Ti4RuCu (P4/mmm)

This crystal was modelled from Ti4RuAg (P4/mmm; itself a constructed crystal) by replacing Ag by Cu.

Method
The geometry is from r2SCAN (500 eV cutoff) under symmetry constraints. Values from the hybrid HSE06 follow a separate relaxation.

Computing times, on virtual CPUs of a shared AMD EPYC server
Method | k-points | One run
r2SCAN | 12×12×4 | 43 s on 1 CPU
r2SCAN+SOC | 12×12×4 | 1.8 min on 4 CPUs
HSE06 | 10×10×3 | 57 s on 4 CPUs
HSE03 | 10×10×3 | 53 s on 4 CPUs
One run is the wall time to compute the 6-atom cell from scratch, at fixed geometry with those k-points, plus any analysis of its bands, orbitals and charges, which differs between methods.

The plasma energy is the unscreened one, from the bands' slopes on the Fermi surface, which was sampled on a fine grid of its own, and not on the k-mesh. It is not the plasmon's energy, which is shifted by transitions between bands. Among metals that have been measured, Drude fits to optical data mostly come within 10% of such values for simple and noble metals. They are up to about 40% lower for transition metals and their compounds, and lower still for strongly correlated ones. The mean over directions is a root mean square, and can be far from the value in any one direction: here the values in the basal plane and along c differ by a factor of up to 1.7. The resistivity is only the part that phonons cause in a perfect, ordered crystal, by the Boltzmann equation with harmonic phonons and no thermal expansion. In tests, half of 74 compounds measured 1.1 to 2 times r2SCAN's value, or 1.2 to 2.1 times PBEsol's, in part from their defects. A quarter measured more, carbides often several times as much, and a few about a third less than was computed. The mean over directions is the inverse of the mean conductivity, and is near a polycrystal's value. HSE06 tends to make a metal's bands too wide and its moments too large, so a GGA is often nearer to measurement.

Structure
Tetragonal, P4/mmm (No. 123), with a = 3.023 Å, c = 10.022 Å
Ti 2g (0, 0, 0.3354), 2h (1/2, 1/2, 0.1533)
Ru 1a (0, 0, 0)
Cu 1d (1/2, 1/2, 1/2)

Properties
Property | r2SCAN | HSE06
Formation energy (eV/atom) | −0.327 | −0.361
Volume per atom (Å³) | 15.27 | 15.26
Resistivity from phonons at 300 K (mean over directions), in μΩ cm | 22.9 | n/a
Drude plasma energy (mean over directions), in eV | 3.84 | n/a

It has no band gap in r2SCAN, and the states at the Fermi level are mainly Ti d. It has none in HSE06 or HSE03 either.

Stability
At 0 K, r2SCAN finds no imaginary vibration in a supercell of 192 atoms.